Relaxed structures from a DFT study of one K atom on free-standing pristine monolayer 1H-WS2

They can include metastable forms and reference structures, such as a clean host or a free molecule. Learned potentials proposed many of the starting structures, and made any amorphous part.

A slab (KS54W27, net moment 1 μB), relaxed in r2SCAN+rVV10:
82
Lattice="14.2655 8.2362 0 -14.2655 8.2362 0 0 0 17" pbc="T T F"
S -1.582 0.922 5.71
S 1.593 0.922 5.701
S -6.34 3.666 5.702
S -3.171 3.666 5.701
S 0.005 3.666 5.701
S 3.175 3.666 5.702
S 6.343 3.664 5.701
S -11.09 6.411 5.701
S -7.923 6.41 5.7
S -4.753 6.409 5.7
S -1.583 6.409 5.701
S 1.587 6.409 5.7
S 4.757 6.409 5.7
S 7.925 6.411 5.701
S 11.094 6.408 5.71
S -9.505 9.156 5.702
S -6.337 9.155 5.7
S -3.168 9.152 5.702
S 0.003 9.151 5.702
S 3.172 9.155 5.7
S 6.339 9.156 5.702
S 9.507 9.158 5.7
S -4.753 11.896 5.701
S -1.582 11.894 5.7
S 1.587 11.896 5.701
S 4.757 11.9 5.701
S 0.006 14.643 5.71
W -3.18 1.84 7.262
W 0.015 1.84 7.262
W 3.176 1.836 7.264
W -7.925 4.581 7.262
W -4.755 4.582 7.262
W -1.582 4.58 7.262
W 1.589 4.582 7.262
W 4.759 4.581 7.262
W 7.927 4.579 7.262
W -12.667 7.332 7.262
W -9.505 7.325 7.262
W -6.338 7.324 7.261
W -3.169 7.322 7.262
W 0.003 7.322 7.262
W 3.172 7.324 7.261
W 6.339 7.325 7.262
W 9.501 7.332 7.262
W 12.683 7.325 7.264
W -7.92 10.07 7.262
W -4.754 10.067 7.262
W -1.583 10.065 7.264
W 1.589 10.067 7.262
W 4.755 10.071 7.262
W 7.924 10.072 7.264
W -3.167 12.802 7.262
W 0.002 12.802 7.262
W 3.172 12.815 7.262
S -1.582 0.939 8.812
S 1.593 0.922 8.826
S -6.341 3.669 8.823
S -3.172 3.67 8.822
S 0.006 3.669 8.822
S 3.176 3.669 8.823
S 6.342 3.664 8.822
S -11.086 6.41 8.822
S -7.922 6.41 8.823
S -4.754 6.41 8.823
S -1.582 6.41 8.822
S 1.588 6.41 8.823
S 4.757 6.409 8.823
S 7.921 6.41 8.822
S 11.08 6.4 8.812
S -3.17 9.15 8.823
S 0.005 9.149 8.823
S -9.502 9.155 8.823
S -6.338 9.154 8.822
S 3.173 9.154 8.822
S 6.337 9.155 8.823
S 9.506 9.158 8.826
S -4.756 11.894 8.822
S -1.582 11.893 8.826
S 1.59 11.894 8.822
S 4.758 11.9 8.822
S 0.019 14.635 8.812
K 12.683 7.325 11.3

A slab (KS54W27, net moment 1 μB), relaxed in r2SCAN+rVV10:
82
Lattice="14.2655 8.2362 0 -14.2655 8.2362 0 0 0 17" pbc="T T F"
S -3.176 3.64 5.694
S -0.007 3.642 5.701
S 3.174 3.64 5.7
S -7.926 6.383 5.696
S -4.76 6.386 5.695
S -1.591 6.387 5.694
S 1.585 6.387 5.697
S 4.758 6.388 5.695
S 7.927 6.384 5.695
S -12.68 9.124 5.7
S -9.51 9.128 5.696
S -6.341 9.129 5.695
S -3.172 9.131 5.694
S -0.003 9.129 5.696
S 3.17 9.127 5.695
S 6.342 9.13 5.695
S 9.509 9.131 5.696
S 12.676 9.127 5.697
S -7.92 11.876 5.695
S -4.755 11.876 5.694
S -1.587 11.871 5.695
S 1.585 11.871 5.695
S 4.754 11.873 5.694
S 7.922 11.874 5.695
S -3.169 14.62 5.695
S -0.003 14.614 5.694
S 3.17 14.613 5.695
W -0.007 1.804 7.254
W -4.76 4.555 7.256
W -1.601 4.561 7.255
W 1.585 4.561 7.254
W 4.766 4.561 7.255
W -9.511 7.297 7.257
W -6.343 7.3 7.256
W -3.175 7.302 7.256
W -0.005 7.3 7.257
W 3.171 7.3 7.257
W 6.344 7.301 7.256
W 9.511 7.299 7.256
W -11.089 10.041 7.254
W -7.924 10.044 7.257
W -4.756 10.046 7.256
W -1.587 10.043 7.256
W 1.585 10.042 7.256
W 4.755 10.044 7.256
W 7.924 10.045 7.256
W 11.091 10.047 7.257
W -6.336 12.792 7.256
W -3.17 12.789 7.256
W -0.001 12.785 7.256
W 3.17 12.784 7.256
W 6.338 12.788 7.256
W -1.585 15.531 7.257
W 1.583 15.519 7.255
S -3.179 3.641 8.817
S -0.016 3.647 8.804
S 3.183 3.645 8.805
S -7.925 6.382 8.816
S -4.76 6.386 8.816
S -1.593 6.389 8.817
S 1.585 6.389 8.817
S 4.76 6.391 8.816
S 7.928 6.385 8.817
S -12.68 9.113 8.805
S -9.508 9.127 8.818
S -6.34 9.129 8.816
S -3.172 9.131 8.816
S -0.003 9.131 8.816
S 3.171 9.129 8.817
S 6.342 9.131 8.816
S 9.507 9.13 8.816
S 12.674 9.125 8.816
S -7.917 11.877 8.816
S -4.754 11.876 8.817
S -1.587 11.871 8.816
S 1.585 11.87 8.816
S 4.754 11.872 8.817
S 7.921 11.874 8.816
S -3.17 14.618 8.816
S -0.004 14.611 8.817
S 3.171 14.61 8.816
K 1.578 2.724 11.306

A slab (KS54W27, net moment 1 μB), relaxed in r2SCAN+rVV10:
82
Lattice="14.2655 8.2362 0 -14.2655 8.2362 0 0 0 17" pbc="T T F"
S -3.177 3.652 5.7
S -0.002 3.653 5.71
S 3.174 3.651 5.7
S -7.927 6.394 5.701
S -4.759 6.396 5.702
S -1.59 6.396 5.7
S 1.587 6.396 5.701
S 4.756 6.396 5.702
S 7.924 6.394 5.701
S -12.678 9.138 5.71
S -9.508 9.141 5.701
S -6.342 9.139 5.7
S -3.172 9.139 5.7
S -0.001 9.14 5.701
S 3.169 9.139 5.7
S 6.339 9.14 5.7
S 9.506 9.141 5.701
S 12.676 9.137 5.71
S -7.924 11.886 5.702
S -4.756 11.885 5.7
S -1.587 11.882 5.702
S 1.584 11.882 5.702
S 4.754 11.885 5.7
S 7.921 11.886 5.702
S -3.171 14.626 5.701
S -0.001 14.624 5.7
S 3.169 14.626 5.701
W -0.001 1.818 7.264
W -4.76 4.566 7.264
W -1.599 4.57 7.261
W 1.596 4.57 7.261
W 4.758 4.566 7.264
W -9.511 7.309 7.262
W -6.343 7.311 7.262
W -3.174 7.312 7.262
W -0.001 7.31 7.261
W 3.171 7.312 7.262
W 6.341 7.311 7.262
W 9.509 7.309 7.262
W -11.085 10.062 7.262
W -7.923 10.055 7.262
W -4.757 10.054 7.261
W -1.587 10.052 7.262
W 1.585 10.052 7.262
W 4.754 10.055 7.261
W 7.921 10.055 7.262
W 11.083 10.062 7.262
W -6.339 12.8 7.262
W -3.173 12.797 7.262
W -0.001 12.795 7.264
W 3.17 12.797 7.262
W 6.336 12.8 7.262
W -1.586 15.532 7.262
W 1.583 15.532 7.262
S -3.177 3.652 8.826
S -0.001 3.669 8.811
S 3.175 3.652 8.826
S -7.926 6.394 8.822
S -4.76 6.399 8.823
S -1.59 6.4 8.822
S 1.588 6.4 8.821
S 4.757 6.399 8.823
S 7.924 6.394 8.822
S -12.665 9.129 8.812
S -9.505 9.14 8.822
S -6.341 9.14 8.823
S -3.172 9.14 8.822
S -0.001 9.14 8.822
S 3.17 9.14 8.822
S 6.338 9.14 8.823
S 9.502 9.14 8.822
S 12.662 9.129 8.812
S -7.921 11.885 8.823
S -4.757 11.884 8.823
S -1.589 11.88 8.823
S 1.586 11.88 8.823
S 4.754 11.884 8.823
S 7.918 11.885 8.823
S -3.174 14.624 8.822
S -0.001 14.623 8.826
S 3.172 14.624 8.822
K -0.001 1.829 11.3

A slab (KS54W27, net moment 1 μB), relaxed in r2SCAN+rVV10:
82
Lattice="14.2655 8.2362 0 -14.2655 8.2362 0 0 0 17" pbc="T T F"
S -1.589 0.918 5.697
S 1.588 0.919 5.698
S -6.341 3.662 5.694
S -3.175 3.665 5.694
S -0.001 3.664 5.694
S 3.174 3.666 5.693
S 6.34 3.662 5.694
S -11.092 6.404 5.695
S -7.926 6.407 5.694
S -4.758 6.406 5.693
S -1.586 6.407 5.694
S 1.585 6.408 5.694
S 4.755 6.407 5.693
S 7.924 6.407 5.694
S 11.09 6.404 5.694
S -3.173 9.149 5.693
S -0.002 9.148 5.693
S -9.506 9.151 5.692
S -6.339 9.152 5.693
S 3.171 9.151 5.693
S 6.337 9.153 5.693
S 9.504 9.151 5.693
S -4.757 11.894 5.694
S -1.587 11.891 5.692
S 1.585 11.892 5.692
S 4.754 11.895 5.695
S -0.002 14.635 5.698
W -3.184 1.836 7.253
W -0.001 1.839 7.251
W 3.182 1.838 7.253
W -7.925 4.576 7.255
W -4.759 4.579 7.255
W -1.587 4.578 7.255
W 1.585 4.579 7.255
W 4.758 4.58 7.255
W 7.924 4.576 7.255
W -12.675 7.318 7.251
W -9.507 7.323 7.255
W -6.34 7.321 7.254
W -3.173 7.32 7.254
W -0.001 7.321 7.254
W 3.171 7.322 7.254
W 6.339 7.322 7.254
W 9.506 7.321 7.255
W 12.672 7.317 7.251
W -7.923 10.068 7.254
W -4.756 10.065 7.254
W -1.588 10.062 7.254
W 1.585 10.063 7.254
W 4.754 10.066 7.254
W 7.921 10.068 7.255
W -3.172 12.807 7.255
W -0.001 12.794 7.253
W 3.169 12.807 7.255
S -1.598 0.923 8.802
S 1.596 0.924 8.802
S -6.341 3.662 8.815
S -3.176 3.666 8.814
S -0.001 3.666 8.816
S 3.175 3.667 8.814
S 6.34 3.662 8.815
S -11.091 6.403 8.814
S -7.924 6.407 8.815
S -4.757 6.407 8.815
S -1.586 6.408 8.815
S 1.585 6.41 8.815
S 4.755 6.408 8.815
S 7.922 6.406 8.815
S 11.088 6.403 8.815
S -3.173 9.15 8.815
S -0.002 9.149 8.815
S -9.504 9.152 8.815
S -6.339 9.151 8.815
S 3.171 9.151 8.815
S 6.337 9.152 8.815
S 9.501 9.151 8.815
S -4.758 11.894 8.815
S -1.588 11.889 8.815
S 1.586 11.89 8.815
S 4.756 11.894 8.815
S -0.002 14.625 8.801
K 0.003 16.466 11.308
